Relaxed point defects in ZnMgGa4Te8 (P-4)

Each is one defect in a periodic cell, named by the atoms that it adds and removes. Nearby atoms may have rearranged, and its site needn't be the most stable one. Unless it was free, the lattice is the bulk crystal's, which may come from another functional.

One Te vacancy (Ga16Mg4Te31Zn4, charge +2), relaxed in r2SCAN:
55
Lattice="-12.218 0 0 0 -12.218 0 -6.109 -6.109 11.8907" pbc="T T T"
Ga -3.088 -9.223 0.016
Ga -9.109 -3.088 0.034
Ga -3.105 -3.112 0.009
Zn -6.029 -0.082 0.081
Te -1.607 -7.56 1.475
Te -4.465 -10.775 1.616
Te -7.682 -7.542 1.601
Te -4.489 -4.67 1.605
Te -10.561 -4.646 1.59
Te -7.724 -1.478 1.581
Te -1.661 -1.526 1.577
Ga -12.19 -3.063 2.939
Ga -6.122 -3.076 2.943
Ga -6.073 -9.184 2.972
Ga -12.629 -8.791 3.374
Te -10.679 -13.545 4.241
Te -4.606 -13.633 4.323
Te -13.776 -10.853 4.332
Te -7.675 -10.814 4.28
Te -4.57 -7.483 4.317
Te -13.746 -4.699 4.307
Te -7.645 -4.721 4.332
Te -10.693 -7.461 4.372
Mg -9.172 -15.224 5.911
Ga -6.142 -12.224 5.925
Mg -3.061 -3.055 5.949
Ga -12.164 -12.233 5.972
Mg -9.158 -9.197 5.979
Mg -3.104 -9.15 5.99
Ga -6.117 -6.115 5.959
Ga -12.238 -6.016 6.008
Te -13.596 -13.761 7.574
Te -7.494 -13.762 7.589
Te -10.824 -10.69 7.614
Te -4.774 -10.676 7.577
Te -7.5 -7.66 7.595
Te -13.595 -7.634 7.587
Te -4.739 -4.56 7.589
Te -10.824 -4.503 7.603
Ga -15.256 -12.173 8.87
Ga -15.304 -6.105 8.898
Ga -9.185 -6.109 8.907
Ga -9.149 -12.237 8.961
Te -7.585 -16.733 10.328
Te -16.814 -13.827 10.299
Te -13.687 -10.612 10.316
Te -7.589 -10.612 10.349
Te -16.77 -7.799 10.298
Te -10.727 -7.73 10.326
Te -13.639 -16.836 10.355
Te -10.728 -13.838 10.358
Ga -14.813 -14.91 11.523
Zn -6.479 -6.571 11.509
Zn -18.24 -12.154 11.876
Zn -12.169 -12.169 11.876

One Te vacancy (Ga16Mg4Te31Zn4, charge -2), relaxed in r2SCAN:
55
Lattice="-12.218 0 0 0 -12.218 0 -6.109 -6.109 11.8907" pbc="T T T"
Zn -6.086 -6.098 0.027
Ga -9.18 -3.022 0.024
Ga -3.136 -3.029 0.008
Te -4.503 -10.788 1.52
Te -10.585 -10.742 1.538
Te -7.699 -7.611 1.545
Te -1.541 -7.632 1.483
Te -1.61 -1.474 1.542
Te -10.613 -4.639 1.556
Te -4.502 -4.617 1.614
Te -7.768 -1.42 1.6
Ga -6.026 -9.172 2.936
Ga -12.234 -3.046 2.942
Ga -12.11 -9.116 2.963
Ga -6.158 -3.032 2.961
Te -4.488 -7.482 4.172
Te -10.675 -13.638 4.34
Te -4.62 -13.568 4.343
Te -13.676 -10.772 4.3
Te -13.78 -4.675 4.325
Te -7.596 -4.695 4.326
Te -10.622 -7.48 4.436
Te -7.661 -10.515 4.55
Ga -12.139 -12.137 5.948
Mg -3.057 -9.112 5.873
Ga -6.442 -6.684 5.948
Ga -6.164 -12.17 5.957
Ga -12.218 -6.044 5.965
Mg -9.168 -3.141 5.965
Mg -3.168 -3.094 6.008
Mg -8.658 -8.471 6.398
Te -4.849 -4.803 7.443
Te -13.61 -13.697 7.546
Te -10.658 -10.562 7.49
Te -7.519 -13.746 7.586
Te -4.693 -10.651 7.553
Te -13.62 -7.638 7.562
Te -10.782 -4.654 7.627
Ga -9.091 -6.673 8.608
Ga -15.268 -12.193 8.946
Ga -9.174 -12.178 8.929
Ga -15.327 -6.094 8.884
Te -7.712 -16.931 10.192
Te -13.726 -16.716 10.287
Te -16.85 -13.829 10.291
Te -10.708 -13.801 10.349
Te -7.622 -10.55 10.323
Te -16.859 -7.702 10.339
Te -13.707 -10.601 10.36
Te -10.88 -7.778 10.408
Zn -6.147 -18.277 11.844
Ga -9.111 -15.378 11.808
Zn -6.1 -12.186 11.834
Ga -15.263 -15.267 11.861
Zn -12.265 -6.113 11.875

One Te vacancy (Ga16Mg4Te31Zn4, charge +1, atomic moments summing to 0.5 μB), relaxed in r2SCAN:
55
Lattice="-12.218 0 0 0 -12.218 0 -6.109 -6.109 11.8907" pbc="T T T"
Ga -3.048 -9.144 0.04
Zn -12.235 -6.092 0.035
Ga -9.127 -3.094 0.045
Ga -3.104 -3.098 0.008
Zn -6.034 -0.063 0.092
Te -4.46 -10.745 1.598
Te -1.584 -7.599 1.577
Te -7.682 -7.532 1.615
Te -10.592 -4.654 1.583
Te -4.497 -4.657 1.601
Te -7.724 -1.482 1.586
Te -1.664 -1.523 1.589
Ga -12.145 -9.235 2.93
Ga -6.066 -9.178 2.976
Ga -12.191 -3.065 2.957
Ga -6.121 -3.07 2.966
Te -4.602 -13.612 4.324
Te -10.691 -13.545 4.259
Te -13.778 -10.832 4.341
Te -7.672 -10.791 4.295
Te -4.576 -7.478 4.333
Te -13.753 -4.693 4.319
Te -7.659 -4.707 4.345
Te -10.713 -7.477 4.356
Mg -9.193 -15.219 5.931
Ga -12.235 -12.217 5.943
Ga -6.142 -12.205 5.932
Mg -3.057 -15.259 5.952
Mg -15.258 -9.145 5.962
Mg -9.186 -9.138 5.96
Ga -12.218 -6.067 5.968
Ga -6.133 -6.116 5.967
Te -13.609 -13.761 7.603
Te -7.501 -13.747 7.59
Te -10.836 -10.687 7.58
Te -4.756 -10.659 7.569
Te -13.598 -7.62 7.605
Te -7.514 -7.642 7.619
Te -10.849 -4.515 7.604
Te -4.748 -4.548 7.584
Ga -15.277 -12.178 8.892
Ga -9.172 -12.21 8.945
Ga -15.31 -6.095 8.893
Ga -9.196 -6.083 8.929
Te -7.588 -16.708 10.336
Te -16.837 -13.821 10.331
Te -13.694 -10.607 10.323
Te -7.603 -10.61 10.35
Te -16.777 -7.772 10.321
Te -10.742 -7.72 10.335
Te -13.667 -16.824 10.379
Te -10.724 -13.827 10.353
Zn -6.498 -6.545 11.523
Ga -14.861 -14.922 11.573
Zn -12.17 -12.175 11.874

One Mg vacancy (Ga16Mg3Te32Zn4, charge -2), relaxed in r2SCAN:
55
Lattice="-12.218 0 0 0 -12.218 0 -6.109 -6.109 11.8907" pbc="T T T"
Ga -9.169 -9.162 0.019
Ga -3.052 -9.164 0.009
Ga -9.168 -3.059 -0.001
Te -4.495 -4.623 1.546
Te -1.592 -1.498 1.541
Te -10.61 -10.733 1.577
Te -4.5 -10.748 1.563
Te -7.699 -7.607 1.563
Te -1.598 -7.596 1.565
Te -10.592 -4.673 1.565
Te -7.728 -1.459 1.558
Ga -12.202 -3.076 2.937
Ga -6.119 -3.052 2.935
Ga -6.137 -9.225 3.007
Ga -12.181 -9.118 3.016
Te -10.708 -13.624 4.313
Te -4.61 -13.607 4.32
Te -13.753 -10.84 4.309
Te -4.581 -7.492 4.309
Te -13.727 -4.719 4.326
Te -7.625 -4.709 4.314
Te -7.725 -10.617 4.491
Te -10.609 -7.713 4.508
Mg -3.056 -15.269 5.942
Ga -6.198 -12.162 5.885
Mg -3.049 -9.161 5.932
Ga -12.139 -6.165 5.894
Mg -9.16 -3.053 5.944
Ga -12.18 -12.161 5.991
Ga -6.159 -6.185 5.99
Te -10.652 -10.621 7.388
Te -7.682 -7.71 7.41
Te -13.6 -13.753 7.58
Te -7.486 -13.755 7.573
Te -4.708 -10.696 7.558
Te -13.604 -7.646 7.575
Te -10.83 -4.572 7.569
Te -4.722 -4.596 7.562
Ga -15.265 -12.209 8.927
Ga -9.232 -12.199 8.859
Ga -15.282 -6.133 8.924
Ga -9.099 -6.126 8.871
Te -13.726 -16.737 10.34
Te -7.59 -16.71 10.332
Te -16.835 -13.813 10.338
Te -10.727 -13.821 10.34
Te -13.681 -10.603 10.323
Te -7.621 -10.63 10.307
Te -16.871 -7.725 10.33
Te -10.715 -7.692 10.313
Zn -18.32 -18.303 11.888
Zn -12.219 -12.232 11.888
Zn -6.133 -12.214 11.879
Ga -9.165 -9.16 11.861
Zn -12.201 -6.113 11.881

One Mg vacancy (Ga16Mg3Te32Zn4, charge -1, atomic moments summing to 0.6 μB), relaxed in r2SCAN:
55
Lattice="-12.218 0 0 0 -12.218 0 -6.109 -6.109 11.8907" pbc="T T T"
Ga -9.173 -9.166 0.02
Ga -3.066 -9.155 0.009
Zn -6.113 -6.118 0.01
Te -1.609 -1.49 1.534
Te -10.611 -10.741 1.571
Te -4.526 -10.732 1.578
Te -7.728 -7.593 1.574
Te -1.587 -7.591 1.553
Te -10.586 -4.66 1.554
Te -4.492 -4.626 1.554
Te -7.71 -1.45 1.564
Ga -12.212 -3.067 2.918
Ga -6.109 -3.053 2.945
Ga -6.163 -9.19 3.027
Ga -12.195 -9.136 3.004
Te -10.7 -13.623 4.297
Te -4.59 -13.598 4.317
Te -13.776 -10.844 4.298
Te -4.584 -7.493 4.313
Te -13.722 -4.727 4.306
Te -7.629 -4.711 4.311
Te -7.732 -10.695 4.497
Te -10.619 -7.78 4.564
Ga -6.157 -12.197 5.932
Mg -3.051 -9.161 5.938
Ga -12.148 -6.15 5.896
Mg -15.257 -3.053 5.943
Mg -9.16 -3.055 5.939
Ga -12.202 -12.18 5.953
Ga -6.147 -6.158 5.988
Te -10.636 -10.618 7.348
Te -7.652 -7.712 7.403
Te -7.48 -13.78 7.589
Te -13.583 -13.743 7.587
Te -4.711 -10.684 7.579
Te -13.608 -7.638 7.572
Te -10.831 -4.571 7.566
Te -4.72 -4.58 7.57
Ga -15.26 -12.207 8.937
Ga -9.199 -12.203 8.865
Ga -15.281 -6.118 8.931
Ga -9.122 -6.143 8.863
Te -13.72 -16.723 10.335
Te -7.613 -16.732 10.333
Te -16.83 -13.813 10.338
Te -10.737 -13.806 10.33
Te -13.665 -10.597 10.32
Te -7.613 -10.615 10.304
Te -16.864 -7.718 10.328
Te -10.732 -7.707 10.308
Zn -6.11 -18.306 11.888
Zn -6.124 -12.204 11.866
Ga -9.173 -9.162 11.86
Ga -15.269 -9.146 11.888
Zn -12.202 -6.102 11.873

One Ga vacancy (Ga15Mg4Te32Zn4, charge -3), relaxed in r2SCAN:
55
Lattice="-12.218 0 0 0 -12.218 0 -6.109 -6.109 11.8907" pbc="T T T"
Ga -9.165 -3.059 0.006
Zn -12.13 -12.182 0.059
Zn -6.157 -6.109 0.054
Te -10.622 -10.573 1.389
Te -7.69 -7.709 1.36
Te -4.462 -10.749 1.547
Te -1.589 -1.475 1.532
Te -1.655 -7.574 1.557
Te -10.6 -4.654 1.566
Te -4.486 -4.619 1.556
Te -7.718 -1.471 1.555
Ga -12.261 -9.288 2.842
Ga -6.082 -9.024 2.817
Ga -6.143 -3.07 2.914
Ga -12.178 -3.041 2.909
Te -7.598 -10.745 4.241
Te -10.691 -13.578 4.323
Te -4.611 -13.647 4.325
Te -10.754 -7.555 4.261
Te -4.538 -7.477 4.346
Te -13.727 -4.657 4.333
Te -7.645 -4.736 4.321
Te -13.807 -10.849 4.352
Mg -9.155 -15.259 5.945
Ga -6.126 -12.157 5.908
Mg -9.171 -9.158 5.88
Ga -12.213 -6.138 5.925
Mg -15.284 -15.265 6.002
Ga -12.269 -12.24 5.97
Mg -15.274 -9.157 5.964
Ga -6.078 -6.101 5.966
Te -13.653 -13.733 7.64
Te -7.453 -13.745 7.564
Te -10.782 -10.711 7.55
Te -4.732 -10.659 7.562
Te -13.578 -7.674 7.565
Te -7.541 -7.639 7.564
Te -10.844 -4.566 7.563
Te -4.672 -4.623 7.625
Ga -9.136 -12.248 8.955
Ga -9.183 -6.086 8.954
Ga -15.384 -12.223 9.059
Ga -15.159 -6.12 9.053
Te -7.589 -16.727 10.318
Te -10.735 -13.811 10.322
Te -13.688 -10.564 10.321
Te -7.59 -10.621 10.35
Te -16.856 -7.752 10.335
Te -10.74 -7.694 10.355
Te -13.885 -16.692 10.511
Te -16.674 -13.848 10.529
Zn -12.26 -18.219 11.806
Zn -6.077 -12.315 11.815
Ga -9.161 -15.269 11.876
Ga -9.16 -9.155 11.885

One Ga vacancy (Ga15Mg4Te32Zn4, charge -2, atomic moments summing to 0.6 μB), relaxed in r2SCAN:
55
Lattice="-12.218 0 0 0 -12.218 0 -6.109 -6.109 11.8907" pbc="T T T"
Zn -6.137 -6.106 0.025
Ga -3.049 -3.057 0.003
Ga -9.162 -3.05 0.006
Zn -12.166 -12.195 0.066
Te -10.61 -10.621 1.395
Te -7.738 -7.662 1.374
Te -4.461 -10.751 1.547
Te -1.647 -7.572 1.549
Te -10.605 -4.641 1.557
Te -4.488 -4.64 1.56
Te -7.725 -1.467 1.563
Te -1.608 -1.479 1.552
Ga -12.234 -9.262 2.825
Ga -6.108 -9.077 2.806
Ga -6.14 -3.074 2.912
Ga -12.192 -3.044 2.92
Te -7.621 -10.767 4.243
Te -10.696 -13.589 4.324
Te -4.613 -13.649 4.319
Te -13.781 -10.821 4.334
Te -10.745 -7.546 4.266
Te -4.577 -7.492 4.315
Te -13.738 -4.674 4.325
Te -7.654 -4.748 4.308
Ga -6.127 -12.171 5.911
Mg -9.17 -9.156 5.887
Ga -12.227 -6.137 5.93
Mg -15.276 -15.261 5.988
Mg -9.163 -15.266 5.951
Ga -12.262 -12.225 5.96
Mg -3.065 -9.149 5.96
Ga -6.089 -6.106 5.962
Te -7.456 -13.753 7.577
Te -13.646 -13.726 7.627
Te -10.793 -10.696 7.553
Te -4.733 -10.67 7.568
Te -13.607 -7.645 7.59
Te -7.533 -7.641 7.571
Te -10.851 -4.578 7.573
Te -4.684 -4.598 7.616
Ga -9.143 -12.234 8.944
Ga -9.179 -6.094 8.961
Ga -15.35 -12.207 9.05
Ga -15.2 -6.085 9.07
Te -7.586 -16.724 10.323
Te -10.733 -13.814 10.317
Te -13.676 -10.551 10.323
Te -7.587 -10.618 10.341
Te -16.855 -7.732 10.344
Te -10.737 -7.719 10.349
Te -13.765 -16.681 10.474
Te -16.618 -13.838 10.573
Zn -12.234 -18.276 11.837
Zn -6.083 -12.296 11.816
Ga -9.157 -15.268 11.874

One interstitial Te atom (Ga16Mg4Te33Zn4, charge -2), relaxed in r2SCAN:
57
Lattice="-12.218 0 0 0 -12.218 0 -6.109 -6.109 11.8907" pbc="T T T"
Ga -3.019 -9.129 0.008
Zn -12.205 -12.188 0.054
Ga -9.168 -9.13 0.061
Ga -9.156 -3.088 0.052
Te -7.544 -1.474 1.435
Te -4.469 -10.729 1.513
Te -1.612 -7.525 1.55
Te -10.56 -4.805 1.494
Te -4.474 -4.609 1.542
Te -1.619 -1.5 1.548
Te -10.609 -10.697 1.634
Te -7.667 -7.563 1.594
Ga -12.303 -3.245 2.856
Ga -12.266 -9.111 2.975
Ga -6.006 -9.133 2.96
Ga -6.06 -3.033 2.972
Te -10.265 -1.833 3.477
Te -13.965 -10.613 4.167
Te -7.55 -10.759 4.319
Te -4.532 -7.433 4.326
Te -4.524 -13.599 4.364
Te -10.663 -7.532 4.379
Te -13.816 -4.806 4.357
Te -7.622 -4.553 4.449
Ga -13.116 -13.177 4.944
Te -10.635 -12.212 5.721
Mg -9.272 -14.891 5.943
Ga -6.083 -6.055 5.932
Mg -15.147 -15.204 6.04
Ga -6.059 -12.181 5.982
Mg -9.236 -9.3 6.019
Mg -15.253 -9.111 6.004
Ga -12.189 -6.097 5.97
Te -7.491 -7.613 7.513
Te -10.805 -4.47 7.528
Te -4.715 -10.632 7.628
Te -13.571 -7.622 7.646
Te -4.665 -4.567 7.577
Te -13.669 -13.675 7.746
Te -7.419 -13.683 7.675
Te -10.74 -10.415 8.048
Ga -9.112 -6.038 8.864
Ga -15.356 -12.267 9.018
Ga -15.249 -6.075 8.989
Ga -9.023 -12.074 9.069
Te -7.556 -16.699 10.341
Te -10.648 -13.758 10.341
Te -10.695 -7.609 10.292
Te -13.703 -16.653 10.354
Te -16.911 -13.915 10.362
Te -13.749 -10.625 10.357
Te -7.452 -10.518 10.446
Te -16.81 -7.676 10.404
Zn -12.149 -18.228 11.821
Zn -18.306 -12.279 11.876
Zn -12.207 -12.21 11.88
Ga -9.172 -9.112 11.857

One interstitial Te atom (Ga16Mg4Te33Zn4, charge -1, atomic moments summing to 0.6 μB), relaxed in r2SCAN:
57
Lattice="-12.218 0 0 0 -12.218 0 -6.109 -6.109 11.8907" pbc="T T T"
Ga -9.155 -9.145 0.04
Ga -9.175 -3.096 0.024
Zn -12.206 -12.219 0.056
Te -4.498 -10.747 1.482
Te -1.613 -7.559 1.531
Te -10.498 -4.861 1.494
Te -4.504 -4.604 1.544
Te -7.666 -1.473 1.497
Te -10.591 -10.719 1.613
Te -7.667 -7.572 1.569
Te -1.602 -1.544 1.573
Ga -12.304 -3.395 2.728
Ga -12.241 -9.132 2.941
Ga -5.997 -9.128 2.929
Ga -6.104 -3.03 2.953
Te -10.556 -13.996 3.661
Te -13.981 -10.668 4.094
Te -4.56 -13.582 4.312
Te -7.543 -10.722 4.312
Te -4.527 -7.438 4.309
Te -13.826 -4.802 4.341
Te -10.69 -7.529 4.369
Te -7.645 -4.571 4.425
Ga -12.863 -12.881 5.14
Mg -9.251 -14.936 5.949
Ga -6.093 -6.067 5.921
Mg -15.262 -15.248 5.968
Ga -6.068 -12.172 5.959
Te -10.542 -11.986 5.952
Mg -9.205 -9.222 6.016
Mg -15.239 -9.12 5.974
Ga -12.204 -6.087 5.969
Te -7.481 -7.61 7.532
Te -10.8 -4.486 7.537
Te -13.669 -13.762 7.627
Te -4.692 -10.64 7.598
Te -13.573 -7.629 7.633
Te -4.694 -4.58 7.575
Te -7.41 -13.672 7.672
Te -10.663 -10.282 8.178
Ga -9.112 -6.039 8.884
Ga -15.314 -12.259 8.957
Ga -15.263 -6.091 8.974
Ga -8.971 -12.064 9.131
Te -13.706 -16.67 10.326
Te -7.545 -16.707 10.349
Te -16.858 -13.914 10.317
Te -10.648 -13.747 10.316
Te -13.737 -10.632 10.338
Te -10.685 -7.605 10.347
Te -16.834 -7.698 10.376
Te -7.398 -10.513 10.493
Zn -12.241 -18.27 11.854
Ga -9.147 -15.261 11.873
Zn -18.267 -12.325 11.874
Zn -12.204 -12.215 11.871
Ga -9.166 -9.131 11.886

One interstitial Mg atom (Ga16Mg5Te32Zn4, charge +2), loosely relaxed in r2SCAN:
57
Lattice="-12.218 0 0 0 -12.218 0 -6.109 -6.109 11.8907" pbc="T T T"
Zn -6.115 -6.048 0.004
Ga -3.086 -3.024 0.004
Te -10.793 -10.57 1.414
Te -7.574 -1.564 1.414
Te -1.663 -7.505 1.544
Te -4.479 -10.707 1.572
Te -7.741 -7.52 1.573
Te -10.606 -4.624 1.576
Te -4.475 -4.628 1.578
Te -1.654 -1.436 1.569
Ga -6.046 -9.05 2.871
Ga -12.307 -3.096 2.869
Mg -9.186 -12.179 2.953
Ga -12.323 -9.034 3.006
Ga -6.051 -3.094 3.021
Te -4.588 -13.56 4.319
Te -13.784 -10.785 4.31
Te -10.723 -7.429 4.314
Te -4.56 -7.438 4.317
Te -13.807 -4.695 4.314
Te -7.658 -4.696 4.325
Te -10.828 -13.743 4.494
Te -7.534 -10.616 4.49
Mg -15.278 -15.23 5.966
Ga -6.07 -12.26 6.042
Ga -12.302 -12.095 6.03
Mg -3.082 -9.121 5.968
Mg -9.255 -9.019 6.034
Ga -12.264 -6.058 5.964
Ga -6.111 -6.083 5.962
Mg -9.105 -15.325 6.057
Te -13.623 -13.714 7.612
Te -10.842 -10.627 7.62
Te -4.731 -10.645 7.61
Te -13.621 -7.618 7.601
Te -7.49 -7.603 7.617
Te -10.864 -4.551 7.612
Te -4.738 -4.529 7.588
Te -7.509 -13.733 7.65
Ga -15.29 -6.068 8.934
Ga -9.182 -6.079 8.947
Ga -15.285 -12.177 8.964
Ga -9.183 -12.174 8.988
Te -13.715 -16.667 10.323
Te -7.63 -16.662 10.312
Te -16.863 -13.778 10.333
Te -10.771 -13.783 10.344
Te -13.72 -10.563 10.336
Te -7.605 -10.552 10.341
Te -16.875 -7.673 10.323
Te -10.747 -7.69 10.322
Zn -12.134 -18.202 11.806
Ga -15.227 -15.162 11.84
Ga -15.363 -9.18 11.839
Zn -6.238 -6.141 11.801
Ga -9.182 -15.218 11.883
Zn -6.129 -12.175 11.878

One interstitial Mg atom (Ga16Mg5Te32Zn4, charge +1, atomic moments summing to 0.6 μB), loosely relaxed in r2SCAN:
57
Lattice="-12.218 0 0 0 -12.218 0 -6.109 -6.109 11.8907" pbc="T T T"
Ga -3.062 -9.11 0.004
Zn -6.109 -6.07 0.005
Zn -0.026 -6.109 0
Te -10.797 -10.57 1.402
Te -7.577 -1.57 1.417
Te -4.491 -10.709 1.561
Te -7.75 -7.504 1.571
Te -1.679 -7.507 1.571
Te -10.618 -4.641 1.556
Te -4.48 -4.633 1.552
Te -1.662 -1.434 1.564
Mg -9.189 -12.178 2.938
Ga -6.055 -9.042 2.862
Ga -12.307 -3.101 2.86
Ga -12.334 -9.06 3.037
Ga -6.044 -3.107 3.037
Te -4.577 -13.542 4.325
Te -13.84 -10.812 4.323
Te -10.714 -7.415 4.32
Te -4.561 -7.443 4.309
Te -13.81 -4.692 4.323
Te -7.687 -4.707 4.324
Te -10.834 -13.739 4.474
Te -7.545 -10.609 4.486
Mg -9.117 -15.321 6.042
Mg -15.274 -15.215 5.968
Ga -6.05 -12.232 6.049
Ga -12.29 -12.075 6.034
Mg -3.092 -9.124 5.972
Mg -9.254 -9.007 6.04
Ga -6.104 -6.069 5.958
Ga -12.245 -6.041 5.97
Te -13.627 -13.697 7.61
Te -7.519 -13.724 7.622
Te -10.839 -10.59 7.648
Te -4.739 -10.611 7.645
Te -13.619 -7.615 7.584
Te -7.492 -7.588 7.614
Te -10.869 -4.521 7.629
Te -4.729 -4.51 7.596
Ga -15.281 -6.066 8.926
Ga -9.185 -6.068 8.948
Ga -15.3 -12.181 8.969
Ga -9.183 -12.169 8.979
Te -13.682 -16.677 10.288
Te -7.622 -16.673 10.326
Te -16.868 -13.796 10.334
Te -10.758 -13.792 10.338
Te -13.717 -10.579 10.335
Te -7.588 -10.574 10.337
Te -16.864 -7.678 10.312
Te -10.742 -7.686 10.326
Zn -12.139 -18.215 11.807
Ga -15.205 -15.188 11.834
Ga -15.358 -9.19 11.838
Zn -6.217 -6.16 11.817
Ga -9.179 -9.146 11.888

One interstitial Zn atom (Ga16Mg4Te32Zn5, charge +2), relaxed in r2SCAN:
57
Lattice="-12.218 0 0 0 -12.218 0 -6.109 -6.109 11.8907" pbc="T T T"
Te -10.688 -10.653 1.421
Te -7.594 -1.526 1.414
Te -4.445 -10.735 1.55
Te -7.711 -7.545 1.537
Te -1.592 -7.545 1.522
Te -10.562 -4.641 1.539
Te -4.468 -4.624 1.545
Te -1.615 -1.445 1.536
Ga -6.047 -9.102 2.837
Ga -12.239 -3.085 2.825
Zn -9.14 -12.2 2.899
Ga -12.241 -9.08 2.974
Ga -6.049 -3.091 2.986
Te -4.562 -13.574 4.28
Te -13.727 -10.805 4.278
Te -4.556 -7.492 4.282
Te -10.67 -7.445 4.282
Te -13.738 -4.678 4.28
Te -7.629 -4.721 4.288
Te -10.719 -13.702 4.4
Te -7.568 -10.697 4.411
Mg -15.239 -15.234 5.925
Mg -15.26 -9.146 5.93
Ga -12.219 -6.072 5.926
Ga -6.079 -6.105 5.926
Ga -6.06 -12.286 5.995
Ga -12.229 -12.113 5.981
Mg -9.221 -9.055 6.001
Mg -9.065 -3.111 6.007
Te -4.696 -4.545 7.54
Te -7.475 -13.756 7.626
Te -13.566 -13.73 7.566
Te -4.703 -10.675 7.561
Te -10.808 -10.643 7.607
Te -13.584 -7.631 7.557
Te -7.464 -7.622 7.582
Te -10.82 -4.558 7.571
Ga -15.245 -12.201 8.922
Ga -15.251 -6.081 8.892
Ga -9.149 -6.092 8.924
Ga -9.149 -12.198 8.967
Te -13.666 -16.683 10.272
Te -7.585 -16.683 10.295
Te -16.815 -13.814 10.304
Te -10.731 -13.805 10.333
Te -13.683 -10.573 10.303
Te -7.566 -10.576 10.316
Te -16.838 -7.692 10.272
Te -10.717 -7.708 10.305
Zn -12.112 -18.216 11.785
Ga -15.177 -15.205 11.812
Zn -18.3 -12.2 11.844
Ga -15.332 -9.185 11.806
Zn -6.18 -6.168 11.776
Ga -9.141 -15.241 11.869
Zn -12.199 -12.177 11.863
Ga -9.154 -9.151 11.867

One interstitial Ga atom (Ga17Mg4Te32Zn4, charge +3), loosely relaxed in r2SCAN:
57
Lattice="-12.218 0 0 0 -12.218 0 -6.109 -6.109 11.8907" pbc="T T T"
Ga -3.069 -9.111 0.001
Ga -3.091 -3.019 0.012
Te -10.733 -10.629 1.444
Te -7.633 -1.508 1.448
Te -4.474 -10.713 1.583
Te -7.762 -7.507 1.568
Te -1.62 -7.539 1.551
Te -10.591 -4.632 1.581
Te -4.518 -4.6 1.579
Te -1.662 -1.421 1.575
Ga -6.072 -9.055 2.826
Ga -12.283 -3.076 2.827
Ga -9.179 -12.175 2.926
Ga -12.308 -9.052 3.053
Ga -6.074 -3.091 3.064
Te -4.598 -13.555 4.32
Te -13.777 -10.806 4.317
Te -4.602 -7.48 4.315
Te -10.71 -7.421 4.311
Te -7.673 -4.718 4.322
Te -13.765 -4.639 4.317
Te -10.742 -13.675 4.442
Te -7.609 -10.682 4.44
Mg -15.273 -15.215 5.973
Mg -3.088 -9.13 5.967
Mg -9.287 -9.021 6.044
Ga -6.12 -6.095 5.965
Ga -12.256 -6.047 5.96
Mg -9.072 -15.328 6.062
Ga -6.085 -12.304 6.057
Ga -12.275 -12.056 6.051
Te -13.591 -13.71 7.609
Te -4.756 -10.654 7.599
Te -13.619 -7.614 7.583
Te -7.501 -7.618 7.615
Te -10.862 -4.532 7.603
Te -4.744 -4.528 7.574
Te -7.514 -13.744 7.683
Te -10.842 -10.607 7.665
Ga -15.292 -6.068 8.909
Ga -9.184 -6.073 8.948
Ga -15.283 -12.179 8.956
Ga -9.181 -12.171 9.017
Te -13.702 -16.664 10.283
Te -7.618 -16.666 10.329
Te -16.856 -13.799 10.336
Te -13.726 -10.542 10.334
Te -16.884 -7.679 10.287
Te -10.76 -7.681 10.339
Te -10.772 -13.783 10.363
Te -7.602 -10.553 10.369
Zn -12.126 -18.154 11.794
Ga -15.184 -15.168 11.82
Ga -15.408 -9.181 11.822
Zn -6.243 -6.186 11.785
Zn -12.238 -12.15 11.888
Zn -6.114 -12.186 11.883

One interstitial Ga atom (Ga17Mg4Te32Zn4, charge +1), loosely relaxed in r2SCAN:
57
Lattice="-12.218 0 0 0 -12.218 0 -6.109 -6.109 11.8907" pbc="T T T"
Ga -9.173 -3.043 0.017
Zn -6.123 -0.016 0.012
Te -10.752 -10.672 1.369
Te -4.467 -10.765 1.541
Te -1.713 -7.524 1.493
Te -10.602 -4.667 1.543
Te -1.651 -1.492 1.527
Te -7.716 -7.572 1.563
Te -4.507 -4.641 1.558
Te -7.752 -1.453 1.585
Ga -12.307 -3.151 2.843
Ga -12.328 -9.075 2.864
Ga -5.999 -9.094 2.867
Ga -6.134 -3.063 2.921
Ga -10.349 -11.012 4.161
Te -4.594 -13.626 4.293
Te -13.747 -10.852 4.281
Te -10.725 -7.491 4.272
Te -4.531 -7.461 4.313
Te -13.821 -4.745 4.285
Te -7.638 -4.737 4.307
Te -10.816 -13.807 4.412
Te -7.466 -10.682 4.406
Mg -3.047 -9.179 5.932
Ga -12.267 -6.115 5.92
Mg -3.086 -3.069 5.94
Ga -12.323 -12.274 6.039
Ga -6.059 -12.275 5.992
Mg -9.202 -9.098 6.01
Ga -6.11 -6.123 5.955
Mg -9.107 -3.132 6.004
Te -7.508 -13.759 7.604
Te -10.866 -10.707 7.615
Te -4.712 -10.676 7.584
Te -13.609 -7.667 7.579
Te -7.508 -7.641 7.614
Te -10.868 -4.595 7.56
Te -4.73 -4.579 7.588
Te -13.681 -13.81 7.654
Ga -15.279 -6.12 8.928
Ga -9.217 -6.118 8.937
Ga -15.305 -12.203 8.975
Ga -9.185 -12.229 8.967
Te -13.694 -16.74 10.326
Te -7.633 -16.713 10.283
Te -16.864 -13.826 10.342
Te -10.778 -13.829 10.318
Te -13.722 -10.601 10.343
Te -7.617 -10.595 10.315
Te -16.839 -7.745 10.313
Te -10.777 -7.728 10.326
Ga -9.197 -15.278 11.845
Ga -15.211 -15.226 11.839
Zn -6.219 -6.201 11.759
Zn -12.224 -12.204 11.879
Zn -6.133 -12.207 11.859
Ga -9.209 -9.177 11.868
